Relaxed surfaces of YPd4AgHg (Cmmm)

Miller indices refer to the conventional cell with roughly a = 4.2 Å, b = 28.3 Å, c = 4.1 Å. A slab's termination, or an adsorbate's site, needn't be the most stable one. Unless it was free, the lattice is the bulk crystal's, which may come from another functional.

A (010) slab with CO added as an adsorbate (Ag8CHg8OPd32Y8), relaxed in RPBE with the first 32 atoms held:
58
Lattice="0 8.4997 0 -8.0634 -4.2498 0 0 0 28.1372" pbc="T T F"
Hg -4.032 -2.125 6.297
Hg -4.032 2.125 6.297
Hg 0 2.125 6.297
Hg 0 6.375 6.297
Pd -6.048 0 6.599
Pd -2.016 0 6.599
Pd -6.048 4.25 6.599
Pd -2.016 4.25 6.599
Pd -6.048 -2.125 8.586
Ag -4.032 0 8.55
Ag 0 0 8.55
Pd -6.048 2.125 8.586
Pd -2.016 2.125 8.586
Ag -4.032 4.25 8.55
Ag 0 4.25 8.55
Pd -2.016 6.375 8.586
Pd -6.048 0 10.693
Pd -2.016 0 10.693
Pd -6.048 4.25 10.693
Pd -2.016 4.25 10.693
Y -4.032 -2.125 10.76
Y -4.032 2.125 10.76
Y 0 2.125 10.76
Y 0 6.375 10.76
Pd -6.048 -2.125 12.819
Pd -4.032 0 12.819
Pd 0 0 12.819
Pd -6.048 2.125 12.819
Pd -2.016 2.125 12.819
Pd -4.032 4.25 12.819
Pd 0 4.25 12.819
Pd -2.016 6.375 12.819
Pd -6.048 0 14.924
Pd -2.015 0 14.933
Y -4.032 2.131 14.874
Y 0.001 2.119 14.874
Pd -6.048 4.25 14.942
Pd -2.017 4.25 14.933
Y -4.032 6.369 14.874
Y 0.001 6.38 14.874
Pd -2.016 2.125 17.024
Pd -2.016 6.375 17.024
Pd -6.048 -2.15 17.057
Ag -8.055 0 17.058
Ag -4.04 0 17.058
Pd -6.048 2.15 17.057
Ag -8.016 4.25 17.116
Ag -4.079 4.25 17.116
Pd -6.048 0 19.012
Pd -2.012 0 19.012
Pd -2.02 4.25 19.012
Hg -3.996 -2.083 19.289
Hg -3.996 2.083 19.289
Hg -0.036 2.167 19.289
Pd -6.048 4.25 19.332
Hg -0.036 6.332 19.289
C -6.048 4.249 21.268
O -6.048 4.251 22.423
